Relaxed structures: Im-3m Li(110) on Cmcm CaTi2O4(001)

5 cells of Li(110) on 3 of CaTi2O4(001), with [1-10] along [1-10]; the film is strained by +4.2% and +0.5% in the plane and −1.2% along its normal. The learned potential PET-MAD placed the film on the substrate, for up to three pairs of terminations. DFT then relaxed up to 6 Å on each side of the interface, with the rest of the substrate held and the rest of the film rigid, and the same atoms of each slab alone.

The interface (Ca9Li25O36Ti18), relaxed in r2SCAN+rVV10:
88
Lattice="-1.5351 4.8498 0 -7.6752 -4.8498 0 0 0 38.4" pbc="T T F"
Ca -7.671 -3.804 7.211
O -7.673 -0.504 7.184
O -4.603 -0.504 7.184
O -1.533 -0.504 7.184
Ca -6.136 1.045 7.211
Ca -3.066 1.045 7.211
O -6.138 -2.606 8.448
O -4.603 2.244 8.448
O -1.533 2.244 8.448
Ti -7.671 -1.197 8.894
Ti -4.6 -1.197 8.894
Ti -3.065 3.652 8.894
O -9.207 -0.001 9.588
O -6.137 -0.001 9.588
O -3.067 -0.001 9.588
Ti -6.138 -3.644 10.23
Ti -4.603 1.206 10.23
Ti -1.533 1.206 10.23
O -7.674 -2.264 10.63
O -4.604 -2.264 10.63
O -3.069 2.586 10.63
Ca -6.14 -1.171 12.059
Ca -3.07 -1.171 12.059
O -7.675 0.594 12.059
O -4.605 0.594 12.059
O -1.535 0.594 12.059
Ca -1.535 3.679 12.059
O -7.675 -2.261 13.494
O -4.605 -2.261 13.494
O -3.07 2.589 13.494
Ti -6.14 -3.65 13.923
Ti -4.605 1.2 13.923
Ti -1.535 1.2 13.923
O -6.14 0 14.566
O -3.07 0 14.566
O 0 0 14.566
Ti -7.675 -1.2 15.208
Ti -4.605 -1.2 15.208
Ti -3.07 3.65 15.208
O -6.14 -2.589 15.637
O -4.605 2.261 15.637
O -1.535 2.261 15.637
O -7.677 -0.578 17.035
O -4.603 -0.585 17.042
O -1.529 -0.586 17.043
Ca -7.676 -3.688 17.054
Ca -6.137 1.163 17.066
Ca -3.068 1.152 17.066
O -6.138 -2.561 18.473
O -4.602 2.29 18.489
O -1.538 2.281 18.47
Ti -7.671 -1.192 18.915
Ti -4.612 -1.208 18.938
Ti -3.059 3.627 18.944
O -6.151 0.045 19.501
O -3.059 0.038 19.514
O -7.663 -4.834 19.571
Ti -4.609 1.212 20.147
Ti -6.155 -3.595 20.171
Ti -1.494 1.243 20.161
O -7.672 -2.234 20.657
O -4.612 -2.196 20.739
O -3.057 2.622 20.733
Li -3.038 -1.06 21.372
Li -1.478 3.727 21.41
Li -6.267 -1.126 21.46
Li -3.044 1.831 22.424
Li -6.05 1.899 22.443
Li -4.883 -0.41 24.001
Li -1.6 -0.009 23.953
Li -7.766 0.711 24
Li -8.335 -2.066 24.163
Li -4.262 2.319 24.642
Li -7.712 -4.144 26.574
Li -6.79 -1.234 26.574
Li -3.413 -0.264 26.574
Li -5.869 1.676 26.574
Li -2.492 2.646 26.574
Li -6.019 -3.672 28.972
Li -8.475 -1.732 28.972
Li -5.098 -0.762 28.972
Li -1.72 0.208 28.972
Li -4.177 2.148 28.972
Li -7.711 -4.144 31.318
Li -6.79 -1.234 31.318
Li -3.413 -0.264 31.318
Li -5.869 1.676 31.318
Li -2.492 2.646 31.318

The strained slab of Im-3m Li(110) alone (Li25), relaxed in r2SCAN+rVV10:
25
Lattice="-1.5351 4.8498 0 -7.6752 -4.8498 0 0 0 23.04" pbc="T T F"
Li -7.661 -4.097 6.768
Li -6.748 -1.189 6.787
Li -3.366 -0.216 6.786
Li -5.823 1.723 6.786
Li -2.449 2.692 6.796
Li -5.969 -3.652 9.13
Li -8.422 -1.712 9.138
Li -5.046 -0.741 9.136
Li -1.664 0.231 9.129
Li -4.128 2.169 9.135
Li -7.666 -4.095 11.528
Li -6.745 -1.185 11.528
Li -3.368 -0.215 11.528
Li -5.824 1.725 11.528
Li -2.447 2.695 11.528
Li -5.973 -3.623 13.926
Li -8.429 -1.683 13.926
Li -5.052 -0.713 13.926
Li -1.675 0.257 13.926
Li -4.131 2.197 13.926
Li -7.666 -4.095 16.272
Li -6.745 -1.185 16.272
Li -3.367 -0.215 16.272
Li -5.824 1.725 16.272
Li -2.446 2.695 16.272

The interface (Ca9Li25O36Ti18), relaxed in r2SCAN+rVV10:
88
Lattice="-1.5351 4.8498 0 -7.6752 -4.8498 0 0 0 38.4" pbc="T T F"
O -7.677 -2.336 6.589
O -4.607 -2.336 6.589
O -3.072 2.514 6.589
Ti -6.141 -3.471 7.168
Ti -4.606 1.379 7.168
Ti -1.536 1.379 7.168
O -7.676 -4.754 7.667
O -6.141 0.096 7.667
O -3.071 0.096 7.667
Ti -7.673 -1.153 8.21
Ti -4.603 -1.153 8.21
Ti -3.068 3.697 8.21
O -6.14 -2.556 8.775
O -4.605 2.293 8.775
O -1.535 2.293 8.775
O -7.676 -0.595 10.118
O -4.606 -0.595 10.118
O -1.536 -0.595 10.118
Ca -7.674 -3.706 10.155
Ca -6.139 1.144 10.155
Ca -3.069 1.144 10.155
O -6.14 -2.589 11.545
O -4.605 2.261 11.545
O -1.535 2.261 11.545
Ti -7.675 -1.2 11.974
Ti -4.605 -1.2 11.974
Ti -3.07 3.65 11.974
O -6.14 0 12.617
O -3.07 0 12.617
O 0 0 12.617
Ti -6.14 -3.65 13.259
Ti -4.605 1.2 13.259
Ti -1.535 1.2 13.259
O -7.675 -2.261 13.688
O -4.605 -2.261 13.688
O -3.07 2.589 13.688
Ca -6.14 -1.171 15.123
Ca -3.07 -1.171 15.123
O -7.675 0.594 15.123
O -4.605 0.594 15.123
O -1.535 0.594 15.123
Ca -1.535 3.679 15.123
O -7.675 -2.282 16.553
O -4.601 -2.278 16.557
O -3.074 2.574 16.555
Ti -6.134 -3.646 16.972
Ti -4.606 1.209 16.972
Ti -1.541 1.206 16.973
O -6.133 -0.028 17.559
O -3.076 -0.022 17.566
O -1.537 4.83 17.568
Ti -7.672 -1.191 18.261
Ti -4.602 -1.192 18.285
Ti -3.078 3.661 18.278
O -6.132 -2.602 18.721
O -4.608 2.249 18.728
O -1.541 2.253 18.722
Ca -7.673 -3.753 20.024
O -7.672 -0.565 20.01
O -4.61 -0.557 20.03
O -1.541 -0.545 20.021
Ca -6.141 1.109 20.065
Ca -3.072 1.127 20.072
Li -7.714 -1.15 21.761
Li -4.66 -1.04 21.86
Li -1.527 -0.903 21.861
Li -6.134 -3.547 23.162
Li -4.318 1.672 23.22
Li -1.492 1.757 23.61
Li -6.47 -1.331 24.639
Li -3.301 -0.679 24.713
Li -1.599 4.413 24.777
Li -5.926 1.347 25.24
Li -8.436 -2.247 27.183
Li -5.059 -1.277 27.183
Li -1.681 -0.307 27.183
Li -7.515 0.663 27.183
Li -4.138 1.633 27.183
Li -7.664 -4.685 29.581
Li -6.743 -1.775 29.581
Li -3.366 -0.805 29.581
Li -5.822 1.135 29.581
Li -2.445 2.105 29.581
Li -8.435 -2.247 31.927
Li -5.058 -1.277 31.927
Li -1.681 -0.307 31.927
Li -7.514 0.663 31.927
Li -4.137 1.633 31.927
